Relaxed structures: P-3m1 Pr2O2Se(01-11) on P42/mnm SnO2(100)

2 cells of Pr2O2Se(01-11) on 4 of SnO2(100), with [11-2-3] along [01-2]; the film is strained by +0.2% and −4.5% in the plane and +1.6% along its normal. The learned potential PET-MAD placed the film on the substrate, for up to three pairs of terminations. DFT then relaxed up to 6 Å on each side of the interface, with the rest of the substrate held and the rest of the film rigid, and the same atoms of each slab alone.

The interface (88 O, 24 Pr, 12 Se and 32 Sn atoms), relaxed in r2SCAN+rVV10:
156
Lattice="6.4097 4.7519 0 -6.4097 4.7519 0 0 0 51.2" pbc="T T F"
O -0.001 1.725 6.639
O -3.206 6.477 6.639
O -0.001 6.477 6.639
O 3.204 6.477 6.639
Sn -1.603 2.321 7.673
Sn 1.601 2.321 7.673
Sn -1.604 7.073 7.673
Sn 1.601 7.073 7.673
O -3.205 3.425 8.532
O 0 3.425 8.532
O 3.205 3.425 8.532
O 0 8.177 8.532
O -4.809 5.725 9.19
O -1.604 5.725 9.19
O 1.601 5.725 9.19
O 4.806 5.725 9.19
Sn -0.001 0.005 10.075
Sn -3.206 4.757 10.075
Sn -0.001 4.757 10.075
Sn 3.203 4.757 10.075
O -4.809 3.822 10.982
O -1.604 3.822 10.982
O 1.601 3.822 10.982
O 4.806 3.822 10.982
O 0 1.451 11.534
O -3.205 6.203 11.534
O 0 6.203 11.534
O 3.205 6.203 11.534
Sn -1.602 2.376 12.447
Sn 1.602 2.376 12.447
Sn -1.602 7.128 12.447
Sn 1.602 7.128 12.447
O -3.205 3.299 13.37
O 0 3.3 13.37
O 3.205 3.299 13.37
O 0 8.052 13.37
O -4.807 5.676 13.899
O -1.602 5.676 13.899
O 1.602 5.675 13.899
O 4.807 5.676 13.899
Sn 0 0 14.823
Sn -3.205 4.752 14.823
Sn 0 4.752 14.823
Sn 3.205 4.752 14.823
O -4.807 3.828 15.746
O -1.602 3.828 15.746
O 1.602 3.828 15.746
O 4.807 3.828 15.746
O 0 1.452 16.275
O -3.205 6.204 16.275
O 0 6.204 16.275
O 3.205 6.204 16.275
Sn -1.602 2.376 17.199
Sn 1.602 2.376 17.199
Sn -1.602 7.128 17.199
Sn 1.602 7.128 17.199
O -3.205 3.299 18.122
O 0 3.3 18.122
O 3.205 3.299 18.122
O 0 8.052 18.122
O -4.807 5.676 18.651
O -1.602 5.676 18.651
O 1.602 5.675 18.651
O 4.807 5.676 18.651
Sn 0 0 19.575
Sn -3.205 4.752 19.575
Sn 0 4.752 19.575
Sn 3.205 4.752 19.575
O -4.808 3.837 20.503
O -1.61 3.832 20.469
O 1.613 3.814 20.486
O 4.806 3.805 20.481
O 0.015 1.444 21.02
O 3.162 6.226 21.019
O -3.197 6.166 21.061
O 0.02 6.172 21.079
Sn -1.632 2.395 21.894
Sn 1.623 2.36 21.947
Sn -1.598 7.098 21.958
Sn 1.607 7.179 21.987
O -0.005 3.333 22.728
O 3.242 3.338 22.84
O -0.034 8.101 22.835
O -3.201 3.363 22.907
O 4.785 5.689 23.267
O -4.805 5.799 23.545
O 1.586 5.816 23.54
O -1.584 5.801 23.573
Sn 0.034 4.6 24.246
Sn 3.194 4.767 24.305
Sn 6.379 4.769 24.256
Sn -3.223 4.73 24.539
O 1.67 3.714 25.087
O -1.509 3.844 25.243
O -4.994 3.83 25.265
O 4.8 4.725 25.547
O -3.286 5.413 26.474
O -0.086 2.817 27.199
Pr 2.12 2.555 27.517
Se 1.954 5.511 27.515
Pr -1.121 4.799 27.599
Pr -4.68 3.638 27.736
Se -1.208 7.725 27.783
Pr -1.436 1.191 27.91
O -2.528 3.287 28.642
O 0.9 0.797 28.661
O 2.453 2.856 29.902
O -0.753 5.165 29.956
Pr 1.473 4.833 30.725
Pr -1.711 7.203 30.721
Se 4.521 5.404 30.847
Se 1.299 7.763 30.857
Pr 1.145 1.208 30.995
Pr -2.102 3.581 31.025
O 0.161 3.211 31.829
O -3.051 5.597 31.824
O 1.818 5.182 33.101
O -1.387 7.558 33.101
Pr 4.066 4.806 33.9
Pr 0.861 7.183 33.9
Se 0.672 0.622 34.042
Se -2.533 2.998 34.042
Pr 0.487 3.561 34.186
Pr -2.718 5.937 34.186
O 2.733 3.185 34.989
O -0.472 5.561 34.989
O 4.359 5.154 36.279
O 1.154 7.53 36.279
Pr -3.007 2.403 37.078
Pr -6.212 4.779 37.078
Se 0.008 2.97 37.221
Se -3.197 5.346 37.221
Pr 3.028 3.533 37.364
Pr -0.176 5.909 37.364
O 2.069 5.533 38.167
O -1.135 7.909 38.167
O 0.491 0.374 39.457
O -2.714 2.75 39.457
Pr -0.464 2.394 40.245
Pr -3.669 4.77 40.245
Se 2.572 2.967 40.403
Se -0.633 5.343 40.403
Pr 2.386 5.9 40.593
Pr -0.819 8.276 40.593
O 4.626 5.527 41.406
O 1.421 7.903 41.406
O -0.121 2.772 42.56
O -3.326 5.148 42.56
Pr 2.099 2.397 43.361
Pr -1.106 4.773 43.361
Pr -1.414 1.162 43.79
Pr -4.619 3.538 43.79
Se 1.893 5.293 43.898
Se -1.311 7.669 43.898
O 0.844 0.812 44.372
O -2.361 3.188 44.372

The strained slab of P-3m1 Pr2O2Se(01-11) alone (24 O, 24 Pr and 12 Se atoms), relaxed in r2SCAN+rVV10:
60
Lattice="6.4097 4.7519 0 -6.4097 4.7519 0 0 0 30.72" pbc="T T F"
O -0.174 2.761 6.659
O -3.379 5.137 6.659
Se 1.971 5.405 7.2
Se -1.234 7.781 7.2
Pr 2.068 2.401 7.279
Pr -1.136 4.777 7.279
Pr -1.437 1.181 7.695
Pr -4.641 3.557 7.695
O 0.781 0.804 8.487
O -2.424 3.18 8.487
O 2.465 2.811 9.618
O -0.74 5.187 9.618
Pr 1.5 4.82 10.412
Pr -1.705 7.196 10.412
Se 4.524 5.378 10.63
Se 1.319 7.753 10.63
Pr 1.15 1.201 10.777
Pr -2.055 3.577 10.777
O 0.185 3.221 11.544
O -3.02 5.597 11.544
O 1.827 5.163 12.835
O -1.377 7.539 12.835
Pr 4.075 4.788 13.634
Pr 0.87 7.164 13.634
Se 0.681 0.603 13.777
Se -2.524 2.979 13.777
Pr 0.497 3.543 13.92
Pr -2.708 5.919 13.92
O 2.743 3.166 14.723
O -0.462 5.542 14.723
O 4.369 5.135 16.013
O 1.164 7.511 16.013
Pr -2.998 2.384 16.813
Pr -6.203 4.76 16.813
Se 0.018 2.951 16.955
Se -3.187 5.327 16.955
Pr 3.038 3.515 17.099
Pr -0.167 5.891 17.099
O 2.079 5.514 17.902
O -1.126 7.89 17.902
O -2.705 2.731 19.191
O -5.91 5.107 19.191
Pr -0.455 2.376 19.979
Pr -3.659 4.752 19.979
Se 2.581 2.949 20.137
Se -0.624 5.325 20.137
Pr 2.396 5.881 20.327
Pr -0.809 8.257 20.327
O 4.636 5.509 21.14
O 1.431 7.885 21.14
O -0.112 2.753 22.294
O -3.317 5.129 22.294
Pr 2.108 2.378 23.095
Pr -1.097 4.754 23.095
Pr -1.405 1.144 23.525
Pr -4.609 3.52 23.525
Se 1.903 5.275 23.632
Se -1.302 7.651 23.632
O 0.853 0.794 24.107
O -2.352 3.17 24.107
